Relaxed structures from a DFT study of these cases:
- Mo in place of one Si atom in the top plane of the Si-terminated tetragonal MoSi2(112) surface
- Mo in place of one Si atom 0.5 Å below the Si-terminated tetragonal MoSi2(112) surface
- Mo in place of one Si atom 2.5 Å below the Si-terminated tetragonal MoSi2(112) surface
- Mo in place of one Si atom 4.4 Å below the Si-terminated tetragonal MoSi2(112) surface

They can include metastable forms, forms that only their symmetry keeps from distorting, and reference structures, such as a clean host or a free molecule. Many lattices were held, and may come from another functional. Learned potentials proposed many of the starting structures, and made any amorphous part.

A slab (21 Mo and 47 Si atoms), relaxed in rev-vdW-DF2 with the first 20 atoms held:
68
Lattice="9.0932 0 0 -4.5466 9.0856 0 0 0 24" pbc="T T F"
Si 2.273 3.452 5.5
Si 6.82 3.452 5.5
Si -2.273 7.995 5.5
Si 2.273 7.995 5.5
Si 0 2.289 6.172
Si 4.546 2.289 6.172
Si 0 6.832 6.172
Si 4.546 6.832 6.172
Mo 2.273 1.168 6.82
Mo 6.82 1.168 6.82
Mo -2.273 5.711 6.82
Mo 2.273 5.711 6.82
Si 0 0.047 7.468
Si 4.546 0.047 7.468
Si 0 4.59 7.468
Si 4.546 4.59 7.468
Si 2.273 3.426 8.141
Si 6.82 3.426 8.141
Si -2.273 7.969 8.141
Si 2.273 7.969 8.141
Mo 0 2.297 8.802
Mo 4.548 2.296 8.801
Mo -0.001 6.834 8.804
Mo 4.546 6.836 8.8
Si 2.271 1.16 9.397
Si 6.821 1.164 9.404
Si -2.274 5.702 9.403
Si 2.272 5.705 9.396
Si -0.006 0.01 10.1
Si 4.545 0.005 10.093
Si 4.552 4.549 10.1
Si 0.004 4.55 10.123
Mo 2.274 3.421 10.747
Mo 2.273 7.965 10.748
Mo 6.822 3.428 10.766
Mo -2.281 7.958 10.751
Si 0 2.309 11.441
Si 4.554 2.3 11.427
Si -0.007 6.836 11.422
Si 4.553 6.846 11.43
Si 2.269 1.118 12.048
Si 6.801 1.144 12.083
Si -2.26 5.674 12.092
Si 2.282 5.699 12.059
Mo -0.014 0.043 12.721
Mo 4.536 0.004 12.701
Mo 4.552 4.563 12.736
Mo 0.006 4.552 12.784
Si 2.352 3.382 13.219
Si 6.838 3.4 13.332
Si -2.288 7.922 13.318
Si 2.267 7.975 13.317
Si -0.038 6.854 14.144
Si -0.072 2.246 14.224
Si 4.482 2.296 14.218
Si 4.508 6.824 14.167
Mo 2.245 1.032 14.581
Mo 2.252 5.718 14.593
Mo 6.776 1.126 14.653
Mo -2.315 5.643 14.661
Si 4.454 0.02 15.309
Si 4.44 9.062 15.315
Si 4.37 4.568 15.447
Mo 1.819 3.399 15.553
Si -0.175 4.77 15.576
Si 6.481 3.336 15.783
Si -2.562 7.885 15.829
Si 1.988 7.891 15.83

A slab (21 Mo and 47 Si atoms), relaxed in rev-vdW-DF2 with the first 20 atoms held:
68
Lattice="9.0932 0 0 -4.5466 9.0856 0 0 0 24" pbc="T T F"
Si 2.273 3.452 5.5
Si 6.82 3.452 5.5
Si -2.273 7.995 5.5
Si 2.273 7.995 5.5
Si 0 2.289 6.172
Si 4.546 2.289 6.172
Si 0 6.832 6.172
Si 4.546 6.832 6.172
Mo 2.273 1.168 6.82
Mo 6.82 1.168 6.82
Mo -2.273 5.711 6.82
Mo 2.273 5.711 6.82
Si 0 0.047 7.468
Si 4.546 0.047 7.468
Si 0 4.59 7.468
Si 4.546 4.59 7.468
Si 2.273 3.426 8.141
Si 6.82 3.426 8.141
Si -2.273 7.969 8.141
Si 2.273 7.969 8.141
Mo 0.003 2.295 8.791
Mo 4.543 2.293 8.799
Mo 0.001 6.837 8.794
Mo 4.547 6.835 8.796
Si 2.273 1.159 9.404
Si 6.819 1.163 9.4
Si -2.272 5.707 9.406
Si 2.272 5.704 9.399
Si 0.002 0.006 10.097
Si 4.546 0.001 10.104
Si 4.547 4.545 10.098
Si 0.003 4.553 10.101
Mo 6.816 3.424 10.743
Mo 2.28 7.968 10.742
Mo 2.275 3.421 10.76
Mo -2.28 7.965 10.757
Si -0.007 2.311 11.406
Si 4.539 2.295 11.427
Si 0.003 6.841 11.441
Si 4.55 6.835 11.423
Si 2.278 5.687 12.044
Si 2.272 1.147 12.093
Si 6.799 1.13 12.067
Si -2.247 5.684 12.091
Mo 0.004 0.02 12.71
Mo 4.537 0.008 12.717
Mo 4.544 4.544 12.74
Mo 0 4.559 12.695
Si 2.295 3.411 13.349
Si 6.787 3.411 13.324
Si -2.244 7.949 13.328
Si 2.258 7.939 13.322
Si -0.113 2.186 14.029
Si 4.553 2.276 14.159
Si 4.608 6.85 14.164
Si 0.028 6.725 14.324
Mo 6.767 1.085 14.628
Mo 2.352 5.693 14.588
Mo 2.254 1.169 14.67
Mo -2.238 5.614 14.65
Si 0.042 -0.001 15.333
Si 0 9.066 15.299
Mo 0.622 4.017 15.403
Si 4.646 4.664 15.36
Si 7.261 3.309 15.755
Si -2.197 7.885 15.816
Si 2.438 7.868 15.831
Si 2.868 3.217 16.096

A slab (21 Mo and 47 Si atoms), relaxed in rev-vdW-DF2 with the first 20 atoms held:
68
Lattice="9.0932 0 0 -4.5466 9.0856 0 0 0 24" pbc="T T F"
Si 2.273 3.452 5.5
Si 6.82 3.452 5.5
Si -2.273 7.995 5.5
Si 2.273 7.995 5.5
Si 0 2.289 6.172
Si 4.546 2.289 6.172
Si 0 6.832 6.172
Si 4.546 6.832 6.172
Mo 2.273 1.168 6.82
Mo 6.82 1.168 6.82
Mo -2.273 5.711 6.82
Mo 2.273 5.711 6.82
Si 0 0.047 7.468
Si 4.546 0.047 7.468
Si 0 4.59 7.468
Si 4.546 4.59 7.468
Si 2.273 3.426 8.141
Si 6.82 3.426 8.141
Si -2.273 7.969 8.141
Si 2.273 7.969 8.141
Mo 0 2.294 8.794
Mo 4.547 2.292 8.791
Mo 0 6.837 8.783
Mo 4.547 6.84 8.785
Si 2.271 1.16 9.408
Si 6.822 1.161 9.408
Si -2.273 5.704 9.4
Si 2.273 5.704 9.4
Si 0 0.01 10.099
Si 4.547 0.01 10.103
Si 0 4.545 10.102
Si 4.547 4.55 10.091
Mo 2.267 3.425 10.741
Mo 6.825 3.424 10.742
Mo -2.264 7.966 10.742
Mo 2.263 7.967 10.74
Si 4.546 2.3 11.439
Si 0.001 6.84 11.419
Si 4.551 6.848 11.442
Si 0 2.312 11.476
Si -2.282 5.672 12.045
Si 2.283 5.674 12.044
Si 2.255 1.148 12.093
Si 6.837 1.149 12.093
Mo 4.542 0.006 12.73
Mo -0.002 4.575 12.744
Mo 4.547 4.556 12.676
Mo 4.547 9.06 12.698
Si 2.283 3.4 13.336
Si 6.806 3.398 13.343
Si -2.254 7.947 13.303
Si 2.294 7.942 13.292
Si 0.004 6.795 14.084
Si 4.547 2.312 14.21
Si 4.521 6.798 14.187
Si -0.013 2.568 14.433
Mo 2.253 1.132 14.627
Mo 6.817 1.121 14.622
Mo -2.251 5.634 14.618
Mo 2.274 5.643 14.61
Si -0.056 0.123 15.274
Si 4.474 0.087 15.328
Si 4.546 4.53 15.29
Si -2.606 7.861 15.74
Si 2.016 7.875 15.724
Si 1.953 3.355 15.839
Mo -0.043 4.835 15.813
Si 7.14 3.31 15.89

A slab (21 Mo and 47 Si atoms), relaxed in rev-vdW-DF2 with the first 20 atoms held:
68
Lattice="9.0932 0 0 -4.5466 9.0856 0 0 0 24" pbc="T T F"
Si 2.273 3.452 5.5
Si 6.82 3.452 5.5
Si -2.273 7.995 5.5
Si 2.273 7.995 5.5
Si 0 2.289 6.172
Si 4.546 2.289 6.172
Si 0 6.832 6.172
Si 4.546 6.832 6.172
Mo 2.273 1.168 6.82
Mo 6.82 1.168 6.82
Mo -2.273 5.711 6.82
Mo 2.273 5.711 6.82
Si 0 0.047 7.468
Si 4.546 0.047 7.468
Si 0 4.59 7.468
Si 4.546 4.59 7.468
Si 2.273 3.426 8.141
Si 6.82 3.426 8.141
Si -2.273 7.969 8.141
Si 2.273 7.969 8.141
Mo 0.002 2.296 8.788
Mo 4.546 2.295 8.789
Mo -0.002 6.836 8.785
Mo 4.549 6.836 8.789
Si 2.271 1.164 9.406
Si 6.822 1.162 9.405
Si -2.275 5.702 9.402
Si 2.274 5.7 9.405
Si 0.001 0.006 10.099
Si 4.549 0.014 10.09
Si 0.003 4.545 10.11
Si 4.543 4.543 10.097
Mo 6.828 3.418 10.738
Mo -2.276 7.972 10.747
Mo 2.277 7.965 10.734
Mo 2.266 3.421 10.763
Si 0.006 2.295 11.44
Si 4.537 2.314 11.445
Si 0.006 6.836 11.389
Si 4.539 6.838 11.431
Si 2.281 1.15 12.08
Si 6.82 1.136 12.075
Si -2.273 5.686 12.07
Si 2.266 5.665 12.078
Mo 4.558 0.004 12.68
Mo -0.01 4.56 12.725
Mo 4.557 4.562 12.695
Mo 4.54 9.083 12.728
Si 6.782 3.407 13.296
Si 2.284 7.933 13.331
Si -2.279 7.955 13.336
Si 2.289 3.427 13.483
Si -0.033 6.836 13.991
Si 0.05 2.286 14.184
Si 4.534 2.299 14.214
Si 4.556 6.81 14.182
Mo 2.284 1.069 14.593
Mo 6.826 1.111 14.626
Mo -2.274 5.662 14.627
Mo 2.277 5.711 14.625
Si 0.013 0.04 15.297
Si 4.567 0.026 15.275
Si 4.495 4.558 15.308
Si 0.082 4.651 15.422
Si 7.092 3.333 15.719
Si -2.151 7.875 15.848
Si 2.256 7.898 15.881
Mo 0.054 6.915 16.47

A slab (21 Mo and 47 Si atoms), relaxed in rev-vdW-DF2 with the first 20 atoms held:
68
Lattice="9.0932 0 0 -4.5466 9.0856 0 0 0 24" pbc="T T F"
Si 2.273 3.452 5.5
Si 6.82 3.452 5.5
Si -2.273 7.995 5.5
Si 2.273 7.995 5.5
Si 0 2.289 6.172
Si 4.546 2.289 6.172
Si 0 6.832 6.172
Si 4.546 6.832 6.172
Mo 2.273 1.168 6.82
Mo 6.82 1.168 6.82
Mo -2.273 5.711 6.82
Mo 2.273 5.711 6.82
Si 0 0.047 7.468
Si 4.546 0.047 7.468
Si 0 4.59 7.468
Si 4.546 4.59 7.468
Si 2.273 3.426 8.141
Si 6.82 3.426 8.141
Si -2.273 7.969 8.141
Si 2.273 7.969 8.141
Mo 0.002 2.294 8.803
Mo 4.545 2.296 8.792
Mo -0.005 6.837 8.814
Mo 4.546 6.836 8.807
Si 2.277 1.163 9.4
Si 6.821 1.162 9.395
Si -2.273 5.698 9.402
Si 2.272 5.705 9.41
Si 0.004 0.006 10.1
Si 4.562 0.015 10.077
Si 4.539 4.546 10.094
Si 0.002 4.551 10.104
Mo 2.272 3.414 10.759
Mo 6.828 3.425 10.756
Mo -2.276 7.957 10.751
Mo 2.267 7.967 10.767
Si 0.013 2.303 11.438
Si 4.549 2.316 11.414
Si 4.551 6.832 11.448
Si -0.014 6.846 11.458
Si 2.265 1.115 12.07
Si 6.886 1.145 12.067
Si -2.322 5.621 12.078
Si 2.261 5.673 12.095
Mo 4.613 0.092 12.668
Mo 0.005 4.535 12.742
Mo 4.526 4.53 12.723
Mo -4.516 9.066 12.718
Si 2.26 3.385 13.333
Si 6.805 3.382 13.337
Si 2.297 7.929 13.338
Mo -1.935 7.838 13.43
Si -0.003 2.243 14.156
Si 4.552 2.287 14.202
Si 4.569 6.832 14.169
Si 0.062 6.697 14.486
Mo 2.261 1.067 14.63
Mo 6.8 1.072 14.63
Mo -2.295 5.575 14.701
Mo 2.292 5.632 14.651
Si 9.012 0.036 15.333
Si 4.553 4.529 15.333
Si -0.111 9.046 15.336
Si 0.042 4.435 15.374
Si 2.467 3.266 15.846
Si 6.911 3.269 15.84
Si 2.031 7.854 15.869
Si -2.757 7.814 15.99

A slab (21 Mo and 47 Si atoms), relaxed in rev-vdW-DF2 with the first 20 atoms held:
68
Lattice="9.0932 0 0 -4.5466 9.0856 0 0 0 24" pbc="T T F"
Si 2.273 3.452 5.5
Si 6.82 3.452 5.5
Si -2.273 7.995 5.5
Si 2.273 7.995 5.5
Si 0 2.289 6.172
Si 4.546 2.289 6.172
Si 0 6.832 6.172
Si 4.546 6.832 6.172
Mo 2.273 1.168 6.82
Mo 6.82 1.168 6.82
Mo -2.273 5.711 6.82
Mo 2.273 5.711 6.82
Si 0 0.047 7.468
Si 4.546 0.047 7.468
Si 0 4.59 7.468
Si 4.546 4.59 7.468
Si 2.273 3.426 8.141
Si 6.82 3.426 8.141
Si -2.273 7.969 8.141
Si 2.273 7.969 8.141
Mo 0.002 2.292 8.795
Mo 4.543 2.29 8.795
Mo -0.002 6.842 8.796
Mo 4.549 6.841 8.793
Si 2.274 1.156 9.41
Si 6.819 1.165 9.402
Si -2.271 5.708 9.409
Si 2.272 5.702 9.398
Si 0.005 0.014 10.099
Si 4.543 0.007 10.103
Si 4.55 4.545 10.091
Si 0 4.551 10.092
Mo 2.281 3.417 10.742
Mo 6.812 3.427 10.746
Mo -2.271 7.959 10.801
Mo 2.267 7.97 10.757
Si 0.009 2.297 11.419
Si 4.543 2.287 11.421
Si -0.019 6.841 11.427
Si 4.575 6.834 11.385
Si 2.264 5.676 12.049
Si 2.278 1.108 12.097
Si 6.819 1.139 12.075
Si -2.265 5.731 12.105
Mo 0.003 0.009 12.7
Mo 4.534 0.018 12.733
Mo 0.014 4.537 12.692
Mo 4.543 4.542 12.718
Si 2.276 3.428 13.306
Si 6.842 3.375 13.283
Si 2.29 7.949 13.309
Mo -2.317 8.012 13.882
Si 4.471 6.781 13.95
Si -0.034 6.767 14.093
Si -0.026 2.344 14.208
Si 4.562 2.283 14.185
Mo 6.865 1.065 14.63
Mo -2.297 5.561 14.621
Mo 2.255 5.681 14.636
Mo 2.272 1.313 14.671
Si -0.077 4.581 15.324
Si 4.489 4.577 15.329
Si 0.121 0.048 15.356
Si 4.294 0 15.394
Si 1.831 7.893 15.744
Si 6.602 3.236 15.789
Si 2.036 3.432 15.867
Si 5.426 7.001 16.247

A slab (21 Mo and 47 Si atoms), relaxed in rev-vdW-DF2 with the first 20 atoms held:
68
Lattice="9.0932 0 0 -4.5466 9.0856 0 0 0 24" pbc="T T F"
Si 2.273 3.452 5.5
Si 6.82 3.452 5.5
Si -2.273 7.995 5.5
Si 2.273 7.995 5.5
Si 0 2.289 6.172
Si 4.546 2.289 6.172
Si 0 6.832 6.172
Si 4.546 6.832 6.172
Mo 2.273 1.168 6.82
Mo 6.82 1.168 6.82
Mo -2.273 5.711 6.82
Mo 2.273 5.711 6.82
Si 0 0.047 7.468
Si 4.546 0.047 7.468
Si 0 4.59 7.468
Si 4.546 4.59 7.468
Si 2.273 3.426 8.141
Si 6.82 3.426 8.141
Si -2.273 7.969 8.141
Si 2.273 7.969 8.141
Mo 0 2.293 8.81
Mo 4.547 2.299 8.804
Mo 0.001 6.828 8.795
Mo 4.547 6.841 8.786
Si 2.253 1.167 9.398
Si 6.841 1.168 9.398
Si -2.267 5.697 9.396
Si 2.269 5.697 9.396
Si 4.547 0.01 10.073
Si 0.001 0.072 10.128
Si 0 4.499 10.122
Si 4.548 4.544 10.089
Mo -2.276 7.957 10.732
Mo 2.277 7.958 10.733
Mo 2.259 3.427 10.762
Mo 6.835 3.427 10.763
Si 4.547 2.304 11.424
Si 4.547 6.811 11.367
Si 0.001 6.887 11.39
Si 2.298 1.099 12.023
Si 6.798 1.1 12.024
Mo 0.004 2.38 12.105
Si -2.294 5.72 12.073
Si 2.296 5.72 12.073
Mo 4.547 0.036 12.706
Mo 4.546 4.552 12.693
Mo 4.548 8.991 12.701
Mo 0 4.771 12.759
Si 2.243 3.431 13.328
Si 6.853 3.428 13.33
Si -2.266 7.945 13.322
Si 2.265 7.944 13.321
Si 4.549 2.316 14.162
Si 4.548 6.799 14.184
Si 0 6.93 14.243
Mo 2.25 1.135 14.606
Mo 6.839 1.135 14.608
Mo -2.26 5.657 14.644
Mo 2.26 5.659 14.645
Si 0.001 2.334 14.737
Si 4.546 0.069 15.319
Si 4.551 4.56 15.288
Si 4.549 9.023 15.302
Si 0.003 4.643 15.358
Si -2.246 7.892 15.838
Si 2.254 7.89 15.833
Si 2.381 3.33 15.86
Si 6.749 3.335 15.865
